Relaxed structures from a DFT study of these cases:
- an O vacancy with added 2 H near the interface of amorphous SiO2 on amorphous InGaZnO4 (model 2)
- an O vacancy near the interface of amorphous SiO2 on amorphous InGaZnO4 (model 2)

They can include metastable forms and reference structures, such as a clean host or a free molecule. Learned potentials proposed many of the starting structures, and made any amorphous part.

A periodic cell (Ga20H2In20O149Si35Zn20, charge +2), relaxed in HSE06:
246
Lattice="11 0 0 0 11 0 0 0 26.7144" pbc="T T T"
O 3.545 8.914 0.011
Zn 8.827 1.104 0.059
O 6.826 1.406 0.142
O 4.626 3.248 0.082
O 2.804 0.932 0.247
In 0.1 8.98 0.386
O 7.147 3.858 0.559
O 6.925 6.921 0.637
Zn 0.145 3.73 0.653
O 6.785 9.418 0.865
O 9.632 10.547 0.903
Zn 2.793 7.31 1.047
Ga 2.95 10.32 1.02
Zn 5.926 0.104 1.089
O 9.685 2.416 1.281
Zn 2.58 2.378 1.604
O 9.916 7.881 1.609
O 4.111 6.093 1.65
O 1.521 9.619 1.887
O 9.029 5.288 2.009
O 4.359 10.895 2.057
Zn 10.433 0.767 2.291
O 0.912 4.569 2.269
In 8.472 9.291 2.27
Zn 10.91 6.339 2.414
In 5.857 6.559 2.483
In 8.178 3.369 2.552
O 1.726 7.07 2.744
O 1.065 1.607 2.949
O 3.414 3.236 3.077
In 2.891 5.271 3.162
O 6.761 2.072 3.426
O 7.475 7.687 3.365
O 9.077 10.921 3.486
O 6.936 5.082 3.649
Ga 8.544 6.14 3.638
Ga 1.763 8.705 3.598
Ga 4.746 10.213 3.74
O 3.639 8.766 3.786
O 6.57 10.234 3.844
In 0.522 3.392 3.937
Zn 4.893 2.403 4.012
O 9.525 3.5 4.272
O 10.158 6.52 4.348
Zn 2.056 0.76 4.435
O 4.535 6.223 4.363
Ga 7.49 0.755 4.53
O 1.004 10.071 4.636
O 4.005 0.613 4.721
O 1.695 4.807 5.072
Zn 7.032 8.602 5.145
Zn 10.004 10.637 5.233
Ga 5.853 5.133 5.278
Ga 3.781 7.66 5.421
O 1.83 7.798 5.5
O 4.667 3.64 5.593
O 8.851 1.21 5.748
O 1.849 2.129 5.856
O 5.18 8.96 5.909
O 8.691 9.253 5.894
Ga 2.862 3.711 6.076
In 0.297 6.353 6.133
O 6.684 6.701 6.127
O 6.375 0.964 6.296
O 7.169 4.197 6.325
In 9.127 3.244 6.357
Ga 1.237 9.462 6.5
In 4.644 10.897 6.668
O 0.119 10.947 6.897
O 9.616 5.315 6.988
O 3.981 6.689 7.018
Zn 6.231 2.757 7.298
Ga 7.83 5.78 7.279
O 2.849 9.882 7.253
Ga 0.834 1.542 7.386
Zn 8.041 0.538 7.452
Zn 5.603 7.671 7.524
O 0 8.309 7.469
O 10.821 3.032 7.561
Ga 9.161 8.789 7.581
O 2.877 4.093 7.845
O 8.079 2.379 8.156
O 1.108 6.067 8.212
O 8.277 7.369 8.308
Ga 2.992 5.942 8.356
O 4.462 0.646 8.619
O 8.468 10.123 8.665
Zn 0.069 4.503 8.799
Zn 3.379 2.53 8.888
O 1.704 1.468 9.002
O 5.425 3.097 9.011
O 7.189 5.28 9.007
O 5.461 8.844 8.962
In 3.538 9.732 9.227
Ga 0.68 7.818 9.273
O 2.581 7.771 9.575
O 4.186 5.793 9.788
Ga 8.695 6.193 9.818
Ga 8.639 2.718 9.854
Ga 5.676 4.691 9.905
O 9.982 1.488 10.132
O 0.483 9.578 10.062
Zn 9.789 10.545 10.056
O 9.47 4.412 10.185
O 10.307 7.087 10.235
In 5.318 1.41 10.447
In 6.889 8.903 10.425
Ga 0.719 1.959 10.476
O 1.027 3.796 10.789
O 3.691 2.649 10.851
O 7.373 2.145 11.117
O 3.424 10.565 11.09
Ga 3.65 7.076 11.153
O 7.834 7.103 11.183
O 6.038 10.661 11.304
O 8.634 9.716 11.496
Ga 2.71 3.9 11.67
O 5.934 4.754 11.724
O 5.275 7.901 11.824
In 1.511 10.107 11.776
Zn 10.555 4.647 11.956
O 0.909 1.119 12.084
O 2.98 5.664 12.227
In 9.603 7.939 12.255
O 2.674 8.247 12.327
In 7.552 0.378 12.476
Zn 6.897 3.387 12.69
O 10.741 6.308 12.832
In 6.649 6.401 12.801
In 4.299 9.642 12.799
Zn 1.4 7.071 13.236
O 0.238 9.063 13.299
O 2.515 3.439 13.433
O 6.115 1.839 13.474
O 10.281 3.436 13.618
O 8.026 4.721 13.581
O 8.098 7.6 13.823
O 2.351 10.492 13.818
O 8.879 0.629 13.901
In 0.911 2.092 13.899
O 5.523 10.494 14.168
In 3.383 5.088 14.29
O 5.19 6.254 14.388
Si 1.049 9.856 14.504
Si 9.121 4.06 14.606
Si 5.54 1.003 14.752
O 0.082 0.066 15.014
O 2.106 6.51 15.115
O 4.101 1.564 15.247
Si 9.447 10.932 15.205
Si 8.078 8.082 15.371
O 8.96 9.42 15.418
O 8.262 2.979 15.453
O 3.935 8.264 15.606
O 1.593 2.459 15.737
Si 5.21 7.269 15.692
O 9.798 4.972 15.777
O 6.502 8.195 15.752
O 1.339 8.905 15.762
O 6.528 1.126 16.035
Si 2.446 7.786 16.083
Si 3.11 2.429 16.166
O 3.799 4.012 16.169
O 9.095 0.742 16.546
Si 7.901 1.825 16.519
O 8.65 7.116 16.504
O 5 6.257 16.935
Si 9.308 5.78 17.095
Si 4.573 4.786 17.435
O 3.114 2.001 17.711
O 2.486 7.581 17.666
O 5.854 3.947 17.832
O 7.824 2.378 18.028
O 8.24 4.979 18.009
O 10.493 6.217 18.098
O 0.697 0.81 18.304
Si 7.293 3.797 18.556
O 3.571 4.877 18.669
Si 1.924 1.805 18.782
O 9.74 9.811 19.011
Si 2.445 7.968 19.237
O 1.262 3.202 19.259
Si 10.703 0.094 19.375
O 2.838 9.496 19.555
Si 10.72 6.613 19.654
O 0.973 7.611 19.764
O 2.721 1.109 20.012
O 9.701 1.208 20.029
O 3.473 7.068 20.072
O 7.153 3.798 20.163
Si 3.676 5.483 20.175
O 9.5 7.503 20.281
Si 9.046 9.058 20.309
O 0 5.224 20.462
O 0.712 10.58 20.549
Si 1.103 4.041 20.633
O 7.423 9.093 20.559
Si 2.317 10.65 20.569
O 5.145 5.335 20.768
O 2.526 4.729 21.022
O 7.387 0.608 21.438
Si 9 0.724 21.403
Si 6.346 4.482 21.397
O 9.44 10.118 21.535
O 0.724 2.968 21.793
Si 6.886 10.078 21.758
O 5.291 10.029 21.874
O 2.828 10.543 22.088
O 7.342 5.447 22.198
O 5.633 3.425 22.379
O 9.496 1.721 22.578
Si 4.219 10.711 22.873
Si 10.998 2.201 22.997
O 4.672 1.205 23.236
O 8.709 7.49 23.184
O 7.387 9.725 23.283
O 9.661 5.116 23.383
Si 8.261 5.937 23.42
O 0.628 0.796 23.558
Si 5.048 2.701 23.676
Si 8.536 8.856 23.993
O 9.945 9.648 24.138
O 0.053 3.173 24.286
O 1.061 5.694 24.265
O 4.075 9.992 24.315
O 3.698 3.314 24.373
Si 10.754 4.752 24.487
O 3.047 7.588 24.483
Si 10.867 10.865 24.641
O 6.228 2.815 24.807
O 7.572 5.755 24.842
Si 2.103 6.478 25.212
Si 4.043 8.656 25.181
H 9.828 0.86 25.255
O 5.566 8.165 25.409
O 8.145 8.531 25.55
O 0.87 10.32 25.749
O 3.195 5.426 25.811
Si 3.346 3.809 25.887
O 10.245 4.879 26.036
H 2.138 0.961 26.268
Si 6.184 2.874 26.423
O 1.321 7.206 26.45
Si 6.807 8.252 26.427
O 1.996 3.312 26.636
In 8.332 5.493 26.701
